Relaxed crystal structures

BaInSn (P-6m2), relaxed in r2SCAN:
{"group": "P-6m2", "cell": {"a": 4.891, "c": 5.133}, "sites": [["Ba", "1a", 0, 0, 0], ["In", "1d", "1/3", "2/3", 0.5], ["Sn", "1f", "2/3", "1/3", 0.5]]}

TaMo7 (Im-3m), relaxed in r2SCAN:
{"group": "Im-3m", "cell": {"a": 6.338}, "sites": [["Ta", "2a", 0, 0, 0], ["Mo", "6b", 0, 0.5, 0.5], ["Mo", "8c", 0.25, 0.25, 0.25]]}
